Relaxed crystal structures

Nb3As4 (R-3m), relaxed in r2SCAN+rVV10:
{"group": "R-3m", "cell": {"a": 3.475, "c": 37.391}, "sites": [["Nb", "3a", 0, 0, 0], ["Nb", "6c", 0, 0, 0.0916], ["As", "6c", 0, 0, 0.2881], ["As", "6c", 0, 0, 0.4678]]}

Nb3As4 (C2/m), relaxed in r2SCAN+rVV10:
{"group": "C2/m", "cell": {"a": 9.203, "b": 3.429, "c": 15.839, "beta": 98.55}, "sites": [["Nb", "4i", 0.0995, 0, 0.0816], ["Nb", "4i", 0.4296, 0, 0.2191], ["Nb", "4i", 0.7502, 0, 0.3674], ["As", "4i", 0.3768, 0, 0.0491], ["As", "4i", 0.7066, 0, 0.1995], ["As", "4i", 0.0245, 0, 0.3386], ["As", "4i", 0.3664, 0, 0.4871]]}

Nb3As4 (I-43d), relaxed in r2SCAN+rVV10:
{"group": "I-43d", "cell": {"a": 7.852}, "sites": [["Nb", "12a", 0.375, 0, 0.25], ["As", "16c", 0.0796, 0.0796, 0.0796]]}

Ti3As4 (I-43d), relaxed in r2SCAN+rVV10:
{"group": "I-43d", "cell": {"a": 7.763}, "sites": [["Ti", "12a", 0.375, 0, 0.25], ["As", "16c", 0.0773, 0.0773, 0.0773]]}

Ti3As4 (C2/m), relaxed in r2SCAN+rVV10:
{"group": "C2/m", "cell": {"a": 9.092, "b": 3.471, "c": 15.689, "beta": 99.83}, "sites": [["Ti", "4i", 0.1005, 0, 0.0817], ["Ti", "4i", 0.4261, 0, 0.2112], ["Ti", "4i", 0.7353, 0, 0.3643], ["As", "4i", 0.3734, 0, 0.0445], ["As", "4i", 0.7097, 0, 0.1979], ["As", "4i", 0.0149, 0, 0.3321], ["As", "4i", 0.3562, 0, 0.4859]]}

Nb3As4 (Cm), relaxed in r2SCAN+rVV10:
{"group": "Cm", "cell": {"a": 9.201, "b": 3.421, "c": 15.887, "beta": 98.52}, "sites": [["Nb", "2a", 0.0993, 0, 0.0822], ["Nb", "2a", 0.4317, 0, 0.2166], ["Nb", "2a", 0.7565, 0, 0.3629], ["Nb", "2a", 0.0811, 0, 0.5053], ["Nb", "2a", 0.4021, 0, 0.6503], ["Nb", "2a", 0.904, 0, 0.9157], ["As", "2a", 0.3753, 0, 0.0458], ["As", "2a", 0.7105, 0, 0.198], ["As", "2a", 0.0328, 0, 0.3374], ["As", "2a", 0.357, 0, 0.4813], ["As", "2a", 0.6771, 0, 0.6228], ["As", "2a", 0.0164, 0, 0.7697], ["As", "2a", 0.2839, 0, 0.7949], ["As", "2a", 0.627, 0, 0.9516]]}

Nb3As4 (Cm), relaxed in r2SCAN+rVV10:
{"group": "Cm", "cell": {"a": 9.202, "b": 3.406, "c": 79.086, "beta": 91.91}, "sites": [["Nb", "2a", 0.0829, 0, 0.0164], ["Nb", "2a", 0.3876, 0, 0.0431], ["Nb", "2a", 0.6835, 0, 0.0723], ["Nb", "2a", 0.9802, 0, 0.1005], ["Nb", "2a", 0.2769, 0, 0.129], ["Nb", "2a", 0.5735, 0, 0.1574], ["Nb", "2a", 0.8701, 0, 0.1858], ["Nb", "2a", 0.1667, 0, 0.2142], ["Nb", "2a", 0.4633, 0, 0.2426], ["Nb", "2a", 0.7599, 0, 0.2711], ["Nb", "2a", 0.0565, 0, 0.2995], ["Nb", "2a", 0.3532, 0, 0.3279], ["Nb", "2a", 0.6499, 0, 0.3563], ["Nb", "2a", 0.9466, 0, 0.3847], ["Nb", "2a", 0.2434, 0, 0.4132], ["Nb", "2a", 0.5402, 0, 0.4416], ["Nb", "2a", 0.8369, 0, 0.47], ["Nb", "2a", 0.1335, 0, 0.4985], ["Nb", "2a", 0.4296, 0, 0.5269], ["Nb", "2a", 0.7249, 0, 0.5555], ["Nb", "2a", 0.0162, 0, 0.5843], ["Nb", "2a", 0.4649, 0, 0.637], ["Nb", "2a", 0.6269, 0, 0.671], ["Nb", "2a", 0.0789, 0, 0.7236], ["Nb", "2a", 0.2411, 0, 0.7575], ["Nb", "2a", 0.6929, 0, 0.81], ["Nb", "2a", 0.855, 0, 0.844], ["Nb", "2a", 0.3068, 0, 0.8965], ["Nb", "2a", 0.4688, 0, 0.9305], ["Nb", "2a", 0.9199, 0, 0.9832], ["As", "2a", 0.3665, 0, 0.0092], ["As", "2a", 0.6705, 0, 0.0396], ["As", "2a", 0.9658, 0, 0.0672], ["As", "2a", 0.2633, 0, 0.0959], ["As", "2a", 0.56, 0, 0.1242], ["As", "2a", 0.8568, 0, 0.1527], ["As", "2a", 0.1535, 0, 0.1811], ["As", "2a", 0.4502, 0, 0.2095], ["As", "2a", 0.7468, 0, 0.2379], ["As", "2a", 0.0435, 0, 0.2664], ["As", "2a", 0.3401, 0, 0.2948], ["As", "2a", 0.6368, 0, 0.3232], ["As", "2a", 0.9335, 0, 0.3516], ["As", "2a", 0.2302, 0, 0.38], ["As", "2a", 0.527, 0, 0.4085], ["As", "2a", 0.8237, 0, 0.4369], ["As", "2a", 0.1204, 0, 0.4653], ["As", "2a", 0.4168, 0, 0.4937], ["As", "2a", 0.7123, 0, 0.5222], ["As", "2a", 1.0057, 0, 0.5507], ["As", "2a", 0.297, 0, 0.5789], ["As", "2a", 0.6065, 0, 0.6082], ["As", "2a", 0.8682, 0, 0.6132], ["As", "2a", 0.1818, 0, 0.6449], ["As", "2a", 0.9097, 0, 0.6631], ["As", "2a", 0.2227, 0, 0.6948], ["As", "2a", 0.483, 0, 0.6998], ["As", "2a", 0.796, 0, 0.7314], ["As", "2a", 0.5239, 0, 0.7496], ["As", "2a", 0.8368, 0, 0.7813], ["As", "2a", 0.0971, 0, 0.7863], ["As", "2a", 0.41, 0, 0.8179], ["As", "2a", 0.1379, 0, 0.8361], ["As", "2a", 0.4508, 0, 0.8678], ["As", "2a", 0.7112, 0, 0.8727], ["As", "2a", 0.0237, 0, 0.9044], ["As", "2a", 0.7519, 0, 0.9226], ["As", "2a", 0.0641, 0, 0.9543], ["As", "2a", 0.326, 0, 0.9593], ["As", "2a", 0.6363, 0, 0.9904]]}

Nb3As4 (Cm), relaxed in r2SCAN+rVV10:
{"group": "Cm", "cell": {"a": 9.117, "b": 3.457, "c": 9.107, "beta": 115.26}, "sites": [["Nb", "2a", 0, 0, 0], ["Nb", "2a", 0.4092, 0, 0.2778], ["Nb", "2a", 0.8122, 0, 0.5433], ["As", "2a", 0.2754, 0, 0.963], ["As", "2a", 0.6736, 0, 0.2295], ["As", "2a", 0.0798, 0, 0.5097], ["As", "2a", 0.4553, 0, 0.7669]]}

Nb3As4 (Pnma), relaxed in r2SCAN+rVV10:
{"group": "Pnma", "cell": {"a": 12.201, "b": 3.472, "c": 12.057}, "sites": [["Nb", "4c", 0.361, 0.25, 0.7295], ["Nb", "4c", 0.1269, 0.25, 0.882], ["Nb", "4c", 0.3836, 0.25, 0.0121], ["As", "4c", 0.0389, 0.25, 0.0965], ["As", "4c", 0.278, 0.25, 0.5204], ["As", "4c", 0.0551, 0.25, 0.3672], ["As", "4c", 0.3077, 0.25, 0.2286]]}

Nb3As4 (P63/mmc), relaxed in r2SCAN+rVV10:
{"group": "P6_3/mmc", "cell": {"a": 3.459, "c": 24.969}, "sites": [["Nb", "2c", "1/3", "2/3", 0.25], ["Nb", "4f", "1/3", "2/3", 0.1118], ["As", "4e", 0, 0, 0.1818], ["As", "4e", 0, 0, 0.0474]]}

Nb3As4 (C2/m), relaxed in r2SCAN+rVV10:
{"group": "C2/m", "cell": {"a": 9.203, "b": 3.41, "c": 47.361, "beta": 92.53}, "sites": [["Nb", "4i", 0.0168, 0, 0.1165], ["Nb", "4i", 0.087, 0, 0.693], ["Nb", "4i", 0.1911, 0, 0.2599], ["Nb", "4i", 0.2087, 0, 0.4558], ["Nb", "4i", 0.2553, 0, 0.8354], ["Nb", "4i", 0.349, 0, 0.4004], ["Nb", "4i", 0.3637, 0, 0.6443], ["Nb", "4i", 0.4307, 0, 0.0283], ["Nb", "4i", 0.4683, 0, 0.2123], ["As", "4i", 0.0285, 0, 0.1726], ["As", "4i", 0.0785, 0, 0.6383], ["As", "4i", 0.0798, 0, 0.5563], ["As", "4i", 0.1422, 0, 0.0152], ["As", "4i", 0.1502, 0, 0.9318], ["As", "4i", 0.1984, 0, 0.3155], ["As", "4i", 0.2464, 0, 0.7798], ["As", "4i", 0.301, 0, 0.1254], ["As", "4i", 0.3699, 0, 0.5041], ["As", "4i", 0.3626, 0, 0.5876], ["As", "4i", 0.4086, 0, 0.9234], ["As", "4i", 0.4769, 0, 0.2676]]}
